Relaxed structures from a DFT study of SiMe2(NMe2)2 adsorbed on bare anatase TiO2(101)

They can include metastable forms and reference structures, such as a clean host or a free molecule. Learned potentials proposed many of the starting structures, and made any amorphous part.

A slab (C6H18N2O96SiTi48), relaxed in r2SCAN+rVV10 with the first 36 atoms held:
171
Lattice="11.3252 0 0 0 10.2475 0 0 0 34" pbc="T T F"
O 3.773 1.525 5
O 7.548 1.525 5
O 11.323 1.525 5
O 1.885 6.649 5
O 5.661 6.649 5
O 9.436 6.649 5
O 1.886 3.627 5.66
O 5.661 3.627 5.66
O 9.436 3.627 5.66
O 3.773 8.751 5.66
O 7.548 8.751 5.66
O 11.323 8.751 5.66
Ti 3.774 3.12 5.878
Ti 7.549 3.12 5.878
Ti 11.324 3.12 5.878
Ti 1.886 8.243 5.878
Ti 5.661 8.243 5.878
Ti 9.436 8.243 5.878
Ti 3.773 0.345 6.408
Ti 7.548 0.345 6.408
Ti 11.323 0.345 6.408
O 3.773 5.083 6.402
O 7.548 5.083 6.402
O 11.323 5.083 6.402
Ti 1.885 5.469 6.408
Ti 5.66 5.469 6.408
Ti 9.435 5.469 6.408
O 1.886 10.207 6.402
O 5.661 10.207 6.402
O 9.436 10.207 6.402
O 3.773 2.171 7.378
O 7.549 2.171 7.378
O 11.324 2.171 7.378
O 1.886 7.295 7.378
O 5.661 7.295 7.378
O 9.436 7.295 7.378
O 1.886 5.044 8.448
O 5.661 5.043 8.45
O 9.435 5.043 8.45
O 3.773 10.159 8.458
O 7.548 10.162 8.453
O 11.324 10.159 8.458
Ti 3.774 1.658 9.316
Ti 7.548 1.671 9.322
Ti 11.322 1.658 9.316
Ti 1.886 6.799 9.317
Ti 5.662 6.797 9.32
Ti 9.435 6.797 9.32
O 1.886 2.065 9.374
O 5.66 2.067 9.373
O 9.437 2.067 9.373
O 3.774 7.196 9.369
O 7.548 7.198 9.368
O 11.323 7.196 9.369
O 3.774 3.565 9.933
O 7.548 3.566 9.935
O 11.323 3.565 9.933
Ti 1.886 3.946 9.982
Ti 5.658 3.95 9.987
Ti 9.439 3.95 9.987
O 1.886 8.687 9.956
O 5.661 8.688 9.954
O 9.435 8.688 9.954
Ti 3.774 9.066 10.017
Ti 7.548 9.077 9.995
Ti 11.323 9.066 10.017
O 3.777 0.605 10.847
O 7.548 0.61 10.846
O 11.32 0.605 10.847
O 1.886 5.743 10.842
O 5.658 5.739 10.843
O 9.439 5.739 10.843
O 1.886 3.546 11.941
O 5.665 3.543 11.953
O 9.432 3.543 11.953
O 0.001 8.642 11.988
O 3.77 8.642 11.988
O 7.548 8.654 11.97
Ti 3.777 0.173 12.801
Ti 7.548 0.197 12.815
Ti 11.32 0.173 12.801
Ti 1.886 5.34 12.791
Ti 5.66 5.331 12.806
Ti 9.437 5.331 12.806
O 1.886 0.572 12.851
O 5.661 0.576 12.864
O 9.436 0.576 12.864
O 0 5.718 12.864
O 3.772 5.718 12.864
O 7.548 5.715 12.86
O 3.774 2.077 13.404
O 7.548 2.077 13.422
O 11.323 2.077 13.403
Ti 1.886 2.46 13.44
Ti 5.654 2.476 13.468
Ti 9.443 2.475 13.468
O 1.886 7.191 13.49
O 5.662 7.197 13.465
O 9.435 7.197 13.465
Ti 7.549 7.605 13.498
Ti 3.775 7.582 13.57
Ti 11.322 7.583 13.57
O 1.885 4.234 14.328
O 5.648 4.24 14.342
O 9.449 4.24 14.342
O 3.774 9.368 14.361
O 7.549 9.362 14.358
O 11.324 9.368 14.362
O 1.886 2.002 15.375
O 5.657 2.008 15.414
O 9.441 2.008 15.413
O 3.793 7.12 15.509
O 7.548 7.124 15.452
O 11.303 7.12 15.51
Ti 1.886 3.866 16.298
O 7.548 4.249 16.348
Ti 5.656 3.852 16.368
Ti 9.441 3.852 16.366
O 3.777 4.25 16.409
O 11.32 4.248 16.411
Ti 3.781 8.958 16.367
Ti 7.549 8.96 16.403
Ti 11.317 8.956 16.369
O 1.886 9.35 16.399
O 5.671 9.361 16.386
O 9.427 9.361 16.387
Ti 1.886 1.062 16.875
Ti 5.66 1.064 16.91
Ti 9.437 1.063 16.909
Ti 7.548 6.178 16.95
O 3.776 0.578 17.131
O 11.321 0.578 17.132
O 1.886 5.7 17.088
Ti 0.006 6.184 17.123
Ti 3.765 6.185 17.123
O 7.549 0.557 17.16
O 5.674 5.659 17.235
O 9.422 5.66 17.232
O 1.887 2.666 17.732
O 5.687 2.67 17.787
O 9.409 2.67 17.785
O 7.548 7.787 17.828
O 3.803 7.88 17.83
O 11.298 7.879 17.832
H 2.907 3.675 19.247
H 1.915 8.599 19.152
H 0.886 3.673 19.263
H 4.629 3.996 19.346
H 10.485 3.969 19.325
N 0.33 5.721 19.478
N 3.431 5.729 19.482
C 0.12 4.274 19.741
C 3.655 4.285 19.742
H 9.589 6.03 19.719
H 5.493 6.073 19.717
H 4.505 7.512 19.947
H 10.55 7.49 19.927
C 4.559 6.446 20.14
C 10.517 6.426 20.134
Si 1.877 6.349 20.197
C 1.875 8.204 20.164
H 0.974 8.583 20.65
H 2.733 8.583 20.722
H 0.104 4.067 20.817
H 3.653 4.073 20.818
H 10.508 6.248 21.215
H 4.576 6.254 21.219
C 1.877 5.804 21.992
H 1.874 4.723 22.133
H 1.002 6.206 22.507
H 2.753 6.203 22.506

A slab (C6H18N2O96SiTi48), relaxed in r2SCAN+rVV10 with the first 36 atoms held:
171
Lattice="11.3252 0 0 0 10.2475 0 0 0 34" pbc="T T F"
O 3.773 1.525 5
O 7.548 1.525 5
O 11.323 1.525 5
O 1.885 6.649 5
O 5.661 6.649 5
O 9.436 6.649 5
O 1.886 3.627 5.66
O 5.661 3.627 5.66
O 9.436 3.627 5.66
O 3.773 8.751 5.66
O 7.548 8.751 5.66
O 11.323 8.751 5.66
Ti 3.774 3.12 5.878
Ti 7.549 3.12 5.878
Ti 11.324 3.12 5.878
Ti 1.886 8.243 5.878
Ti 5.661 8.243 5.878
Ti 9.436 8.243 5.878
Ti 3.773 0.345 6.408
Ti 7.548 0.345 6.408
Ti 11.323 0.345 6.408
O 3.773 5.083 6.402
O 7.548 5.083 6.402
O 11.323 5.083 6.402
Ti 1.885 5.469 6.408
Ti 5.66 5.469 6.408
Ti 9.435 5.469 6.408
O 1.886 10.207 6.402
O 5.661 10.207 6.402
O 9.436 10.207 6.402
O 3.773 2.171 7.378
O 7.549 2.171 7.378
O 11.324 2.171 7.378
O 1.886 7.295 7.378
O 5.661 7.295 7.378
O 9.436 7.295 7.378
O 1.886 5.042 8.45
O 5.66 5.041 8.45
O 9.436 5.042 8.449
O 3.773 10.163 8.452
O 7.549 10.162 8.453
O 11.323 10.161 8.454
Ti -0.001 1.664 9.321
Ti 3.773 1.668 9.322
Ti 7.548 1.665 9.321
Ti 1.885 6.794 9.321
Ti 5.661 6.794 9.321
Ti 9.436 6.795 9.319
O 1.886 2.067 9.371
O 5.661 2.068 9.37
O 9.436 2.067 9.371
O 3.773 7.194 9.37
O 7.548 7.194 9.37
O 11.323 7.194 9.37
O 3.773 3.565 9.94
O 7.548 3.565 9.938
O 11.324 3.564 9.937
O 1.885 8.688 9.948
O 5.661 8.688 9.948
O 9.436 8.688 9.949
Ti 1.885 3.95 9.988
Ti 9.436 3.947 9.986
Ti 5.661 3.95 9.988
Ti 3.773 9.075 9.993
Ti 7.548 9.074 9.998
Ti 11.323 9.073 9.999
O 0 0.605 10.847
O 3.773 0.608 10.845
O 7.547 0.607 10.845
O 1.884 5.733 10.844
O 5.661 5.733 10.843
O 9.436 5.734 10.843
O 9.437 3.528 11.949
O 1.885 3.529 11.955
O 5.661 3.529 11.955
O 7.55 8.648 11.97
O 11.322 8.645 11.973
O 3.772 8.651 11.964
Ti 0 0.178 12.817
Ti 3.774 0.186 12.816
Ti 7.547 0.18 12.817
Ti 1.885 5.314 12.809
Ti 5.66 5.314 12.809
Ti 9.436 5.317 12.802
O 1.885 0.57 12.862
O 5.661 0.57 12.862
O 9.437 0.569 12.857
O 3.773 5.702 12.857
O 7.548 5.701 12.861
O 11.323 5.699 12.865
O -0.001 2.066 13.429
O 3.774 2.068 13.429
O 7.548 2.068 13.427
O 1.885 7.189 13.447
O 5.66 7.191 13.442
Ti 1.885 2.467 13.476
Ti 5.662 2.468 13.478
Ti 9.436 2.462 13.467
O 9.436 7.187 13.456
Ti 3.773 7.593 13.489
Ti 7.547 7.59 13.504
Ti 11.323 7.589 13.511
O 1.89 4.221 14.344
O 5.656 4.222 14.345
O 9.432 4.219 14.335
O 11.323 9.347 14.362
O 3.774 9.35 14.357
O 7.55 9.351 14.359
O 1.889 1.974 15.424
O 5.661 1.974 15.427
O 9.433 1.97 15.413
O 3.775 7.103 15.434
O 7.537 7.104 15.448
O 0.007 7.096 15.464
Ti 9.431 3.82 16.347
Ti 1.881 3.811 16.378
Ti 5.658 3.808 16.384
O 3.771 4.193 16.379
O 7.543 4.203 16.367
O 11.323 4.205 16.359
Ti 3.775 8.93 16.401
Ti 7.552 8.927 16.405
Ti 11.322 8.926 16.405
O 1.887 9.32 16.401
O 5.662 9.322 16.401
O 9.437 9.324 16.398
Ti 1.886 1.031 16.925
Ti 5.664 1.032 16.93
Ti 9.438 1.04 16.924
Ti 3.773 6.15 16.93
Ti 0.001 6.148 16.983
Ti 7.545 6.146 16.96
O 9.432 5.651 17.129
O -0.001 0.533 17.152
O 3.774 0.529 17.159
O 7.551 0.532 17.161
O 1.892 5.644 17.154
O 5.651 5.644 17.153
O 1.873 2.636 17.799
O 5.667 2.636 17.802
O 9.436 2.654 17.776
O 3.773 7.751 17.809
O 7.555 7.764 17.819
O 11.318 7.771 17.828
H 11.003 4.378 18.847
H 7.459 5.45 19.137
H 7.979 3.757 19.415
H 11.203 6.007 19.615
H 0.195 2.308 19.813
C 11.282 4.923 19.753
H 10.294 1.041 19.9
C 7.607 4.656 19.905
H 0.998 4.684 19.977
H 6.598 4.461 20.292
C 10.825 1.807 20.486
H 8.013 7.173 20.781
N 8.502 5.118 20.926
N 9.887 2.738 21.065
Si 10.082 4.444 21.118
H 8.29 1.38 21.25
H 0.08 1.271 21.253
C 8.061 6.364 21.523
C 8.873 2.083 21.863
H 7.057 6.252 21.952
H 8.181 2.817 22.278
H 8.734 6.671 22.322
H 9.308 1.51 22.695
C 10.766 5.09 22.733
H 10.991 6.158 22.703
H 0.377 4.569 22.95
H 10.087 4.91 23.569
